Relaxed structures: P4/mmm TiAl(001) on Fd-3m TiW(100) [bcc (100)]

5 cells of TiAl(001) on 2 of TiW(100), with [2-10] along [001]; the film is strained by +1.1% and +1.1% in the plane and −1.1% along its normal. The learned potential PET-MAD placed the film on the substrate, for up to three pairs of terminations. DFT then relaxed up to 6 Å on each side of the interface, with the rest of the substrate held and the rest of the film rigid, and the same atoms of each slab alone.

The interface (15 Al, 31 Ti and 16 W atoms), relaxed in r2SCAN+rVV10:
62
Lattice="4.4839 4.4839 0 -4.4839 4.4839 0 0 0 36" pbc="T T F"
Ti -2.236 4.485 6.518
Ti 2.248 4.485 6.518
W -0.001 2.241 6.766
W -0.001 6.725 6.766
W -4.483 4.483 8.117
W 0 4.483 8.117
Ti -2.242 6.724 8.097
Ti 2.242 6.724 8.097
Ti -0.003 2.242 9.687
W -2.242 4.483 9.726
W 2.242 4.483 9.726
Ti -0.003 6.726 9.687
Ti 0 0 11.295
W -2.242 2.242 11.295
W 2.242 2.242 11.295
Ti 0 4.484 11.295
W -0.001 2.244 12.868
Ti -2.243 4.482 12.868
Ti 2.243 4.489 12.867
W 0 6.726 12.868
W 0.001 0.002 14.472
Ti 2.241 2.246 14.471
W -0.002 4.489 14.463
Ti 2.237 6.729 14.462
W 2.243 4.441 16.033
W -2.241 4.534 16.033
Ti -0.079 2.254 16.057
Ti 0.062 6.723 16.067
W -2.238 2.239 17.503
W 2.22 2.25 17.506
Ti -4.464 4.496 17.641
Ti 0.01 4.485 17.66
Ti -0.504 2.061 19.449
Ti 2.462 3.976 19.45
Ti -2.381 5.009 19.463
Ti 0.559 6.904 19.46
Ti 0.042 4.47 20.262
Al -4.449 4.48 21.576
Al 1.013 2.567 21.729
Al -1.876 3.51 21.73
Al 1.947 5.452 21.731
Al -0.935 6.384 21.73
Ti -0.844 1.798 23.697
Ti 2.723 3.601 23.696
Ti 0.037 4.478 23.66
Ti -2.65 5.36 23.694
Ti 0.916 7.163 23.696
Al 0.933 2.687 25.688
Al -1.757 3.583 25.688
Al -4.447 4.48 25.688
Al 1.83 5.377 25.688
Al -0.86 6.274 25.688
Ti -0.86 1.79 27.695
Ti 2.727 3.583 27.695
Ti 0.037 4.48 27.695
Ti -2.654 5.377 27.695
Ti 0.933 7.17 27.695
Al 0.932 2.688 29.579
Al -1.758 3.585 29.579
Al -4.449 4.482 29.579
Al 1.829 5.378 29.579
Al -0.861 6.275 29.579

The strained slab of P4/mmm TiAl(001) alone (15 Al and 15 Ti atoms), relaxed in r2SCAN+rVV10:
30
Lattice="4.4839 4.4839 0 -4.4839 4.4839 0 0 0 23.04" pbc="T T F"
Ti -0.859 1.797 6.598
Ti 2.727 3.591 6.598
Ti 0.039 4.489 6.597
Ti -2.653 5.384 6.598
Ti 0.935 7.179 6.598
Al 0.935 2.695 8.504
Al -1.755 3.592 8.504
Al -4.446 4.488 8.504
Al 1.832 5.385 8.504
Al -0.859 6.282 8.504
Ti -0.859 1.798 10.519
Ti 2.728 3.591 10.52
Ti 0.038 4.489 10.52
Ti -2.652 5.385 10.519
Ti 0.935 7.178 10.52
Al 0.935 2.695 12.508
Al -1.756 3.591 12.508
Al -4.446 4.488 12.508
Al 1.832 5.385 12.508
Al -0.859 6.282 12.508
Ti -0.859 1.798 14.515
Ti 2.728 3.591 14.515
Ti 0.038 4.488 14.515
Ti -2.652 5.385 14.515
Ti 0.935 7.178 14.515
Al 0.933 2.696 16.399
Al -1.757 3.593 16.399
Al -4.447 4.49 16.399
Al 1.83 5.386 16.399
Al -0.86 6.283 16.399

The interface (15 Al, 31 Ti and 16 W atoms), relaxed in r2SCAN+rVV10:
62
Lattice="4.4839 4.4839 0 -4.4839 4.4839 0 0 0 38.4" pbc="T T F"
Ti -2.236 4.485 7.688
Ti 2.248 4.485 7.688
W -0.001 2.241 7.937
W -0.001 6.725 7.937
W -4.483 4.483 9.287
W 0 4.483 9.287
Ti -2.242 6.724 9.268
Ti 2.242 6.724 9.268
Ti -0.003 2.242 10.858
W -2.242 4.483 10.897
W 2.242 4.483 10.897
Ti -0.003 6.726 10.858
Ti 0 0 12.466
W -2.242 2.242 12.466
W 2.242 2.242 12.466
Ti 0 4.484 12.466
W 0.002 2.244 14.032
Ti -2.239 4.486 14.039
Ti 2.245 4.488 14.04
W 0.004 6.728 14.05
W 0.029 4.506 15.633
W 4.469 4.475 15.633
Ti -2.187 6.747 15.666
Ti 2.196 6.715 15.665
Ti -0.001 2.252 17.061
W -2.237 4.483 17.194
W 2.249 4.499 17.281
Ti 0.012 6.734 17.28
W -2.133 6.674 18.652
W 2.109 6.8 18.716
Ti 0.086 0.523 18.838
Ti -0.05 4.021 18.818
Al 2.279 4.515 20.617
Al -0.45 5.58 20.879
Al 0.59 8.022 20.926
Al 1.349 1.838 21.014
Al -1.234 2.74 21.008
Ti -0.38 0.898 22.842
Ti 0.495 3.687 22.842
Ti 1.417 6.332 22.866
Ti -1.302 7.231 22.886
Ti -2.174 4.544 22.991
Al 1.389 1.866 24.901
Al -1.27 2.729 24.9
Al 2.302 4.541 24.901
Al -0.376 5.442 24.908
Al 0.502 8.121 24.906
Ti -0.388 0.953 26.898
Ti 0.509 3.643 26.898
Ti -2.181 4.54 26.898
Ti 1.406 6.333 26.898
Ti -1.284 7.23 26.898
Al 1.405 1.852 28.893
Al -1.285 2.749 28.893
Al 2.302 4.543 28.893
Al -0.388 5.439 28.893
Al 0.509 8.13 28.893
Ti -0.391 0.952 30.784
Ti 0.506 3.642 30.784
Ti -2.185 4.539 30.784
Ti 1.402 6.332 30.784
Ti -1.288 7.229 30.784

The strained slab of P4/mmm TiAl(001) alone (15 Al and 15 Ti atoms), relaxed in r2SCAN+rVV10:
30
Lattice="4.4839 4.4839 0 -4.4839 4.4839 0 0 0 23.04" pbc="T T F"
Al 1.427 1.865 6.604
Al -1.263 2.762 6.604
Al 2.324 4.555 6.604
Al -0.366 5.452 6.604
Al 0.53 8.143 6.604
Ti -0.367 0.968 8.462
Ti 0.53 3.659 8.462
Ti -2.16 4.556 8.462
Ti 1.427 6.349 8.462
Ti -1.263 7.246 8.462
Al 1.427 1.865 10.517
Al -1.263 2.762 10.517
Al 2.324 4.556 10.517
Al -0.366 5.452 10.517
Al 0.53 8.143 10.517
Ti -0.367 0.968 12.511
Ti 0.53 3.659 12.511
Ti -2.16 4.556 12.511
Ti 1.427 6.349 12.511
Ti -1.263 7.246 12.511
Al 1.427 1.868 14.506
Al -1.264 2.765 14.506
Al 2.323 4.558 14.506
Al -0.367 5.455 14.506
Al 0.53 8.145 14.506
Ti -0.37 0.968 16.397
Ti 0.527 3.658 16.397
Ti -2.163 4.555 16.397
Ti 1.424 6.348 16.397
Ti -1.267 7.245 16.397
